Relaxed surfaces of LiScS2 (R-3m)

Miller indices refer to the conventional cell with roughly a = 3.7 Å, c = 18.2 Å. A slab's termination, or an adsorbate's site, needn't be the most stable one. Unless it was free, the lattice is the bulk crystal's, which may come from another functional.

A (0001) slab (6 Li, 12 S and 6 Sc atoms), relaxed in r2SCAN:
24
Lattice="3.691 0 0 0 6.3929 0 0 0 33.1279" pbc="T T F"
Li 0 0.04 8.049
S 1.845 5.341 8.995
S 0 2.127 9.058
Sc 1.845 1.091 10.508
Sc 0 4.235 10.472
S 1.845 3.219 11.944
S 0 6.372 11.947
Li 0 2.119 13.538
Li 1.845 5.338 13.515
S 1.845 1.066 15.106
S 0 4.262 15.109
Sc 0 0 16.564
Sc 1.845 3.196 16.564
S 0 2.131 18.019
S 1.845 5.327 18.022
Li 1.845 1.055 19.613
Li 0 4.274 19.59
S 0 0.021 21.181
S 1.845 3.174 21.184
Sc 1.845 5.302 22.62
Sc 0 2.158 22.655
S 1.845 1.052 24.133
S 0 4.266 24.07
Li 0 6.353 25.079

A (0001) slab (3 Li, 6 S and 3 Sc atoms), relaxed in r2SCAN with the first 6 atoms held:
12
Lattice="3.691 0 0 -1.8455 3.1965 0 0 0 31.5467" pbc="T T F"
Li 0 0 11.945
S 0 2.131 13.526
Sc 1.845 1.065 14.983
S 0 0 16.439
Li 0 2.131 18.021
S 1.845 1.065 19.602
S 0 0 7.609
Sc 0 2.131 8.947
S 1.845 1.065 10.489
Sc 0 0 21
S 0 2.131 22.625
Li 1.845 1.065 23.513

A (10-14) slab (6 Li, 12 S and 6 Sc atoms), relaxed in r2SCAN:
24
Lattice="3.691 0 0 0 7.4217 0 0 0 28.0558" pbc="T T F"
S 0 3.85 7.374
S 0 7.364 7.501
Li 1.845 2.018 7.586
Sc 1.845 5.543 7.659
Li 0 3.745 9.995
Sc 0 0.068 10.072
S 1.845 1.856 10.131
S 1.845 5.658 10.128
S 0 0.078 12.668
Sc 1.845 1.882 12.727
S 0 3.683 12.757
Li 1.845 5.585 12.755
Li 0 0.001 15.301
S 1.845 1.904 15.299
Sc 0 3.704 15.329
S 1.845 5.509 15.388
S 0 3.731 17.925
S 0 7.35 17.928
Sc 1.845 5.518 17.984
Li 1.845 1.841 18.061
Sc 0 0.043 20.397
Li 0 3.568 20.47
S 1.845 5.643 20.555
S 1.845 1.736 20.682

A (10-17) slab (14 Li, 28 S and 14 Sc atoms), relaxed in r2SCAN:
56
Lattice="7.3819 0 0 -1.8455 9.6201 0 0 0 29.0321" pbc="T T F"
Li 5.536 9.124 7.796
S 3.711 7.65 8.009
S -0.019 7.651 8.008
Sc 1.843 5.994 8.661
Sc 5.539 5.968 8.705
S 0.012 4.27 8.86
S 3.679 4.279 8.865
Li 1.879 2.671 9.58
Li 5.499 2.664 9.579
S -0.001 0.674 9.929
S 3.692 0.686 10.007
Sc 0.024 8.566 10.418
Sc 3.667 8.563 10.418
S 1.844 6.806 10.992
S 5.538 6.818 11.018
Li -0.003 4.924 11.422
Li 3.694 4.935 11.434
S 1.84 3.141 12.046
S 5.542 3.142 12.043
Sc 0 1.388 12.485
Sc 3.691 1.38 12.476
S -0.006 9.266 12.921
S 3.697 9.264 12.923
Li 1.845 7.436 13.547
Li 5.537 7.439 13.538
S 0.002 5.616 14.085
S 3.689 5.611 14.069
Sc 1.85 3.862 14.518
Sc 5.532 3.865 14.514
S -0.002 2.111 14.947
S 3.693 2.117 14.963
Li 1.845 0.289 15.494
Li 5.537 0.292 15.485
S 1.839 8.083 16.109
S 5.543 8.082 16.111
Sc 0 6.339 16.547
Sc 3.691 6.348 16.556
S 1.84 4.586 16.989
S 5.542 4.586 16.986
Li 0.003 2.804 17.61
Li 3.688 2.793 17.598
S 1.844 0.91 18.014
S 5.538 0.922 18.04
Sc 1.869 8.784 18.614
Sc 5.513 8.782 18.614
S 3.69 7.042 19.025
S 0.001 7.053 19.103
Li 1.883 5.064 19.453
Li 5.503 5.056 19.452
S 3.703 3.448 20.167
S -0.012 3.458 20.172
Sc 1.843 1.759 20.327
Sc 5.539 1.733 20.371
S 0.019 0.076 21.024
S 3.671 0.078 21.023
Li 0 8.224 21.236

A (1 0 -1 10) slab (7 Li, 14 S and 7 Sc atoms), relaxed in r2SCAN:
28
Lattice="3.691 0 0 0 12.2656 0 0 0 25.8759" pbc="T T F"
S 0 2.037 7.511
Sc 1.845 0.542 8.388
Li 0 6.443 8.628
S 0 11.121 8.903
S 1.845 5.031 8.964
Sc 0 3.304 9.639
Li 1.845 9.773 9.877
S 1.845 1.742 10.574
S 0 7.802 10.581
Sc 1.845 6.098 11.341
Li 0 12.242 11.278
S 0 4.481 12.03
S 1.845 10.562 12.242
Li 1.845 2.777 12.938
Sc 0 8.91 12.938
S 1.845 7.257 13.634
S 0 1.073 13.846
Sc 1.845 11.721 14.535
Li 0 5.577 14.598
S 1.845 3.811 15.302
S 0 10.017 15.295
Li 1.845 8.046 15.999
Sc 0 2.25 16.237
S 1.845 0.522 16.912
S 0 6.698 16.973
Li 0 11.376 17.248
Sc 1.845 5.011 17.488
S 0 3.517 18.365
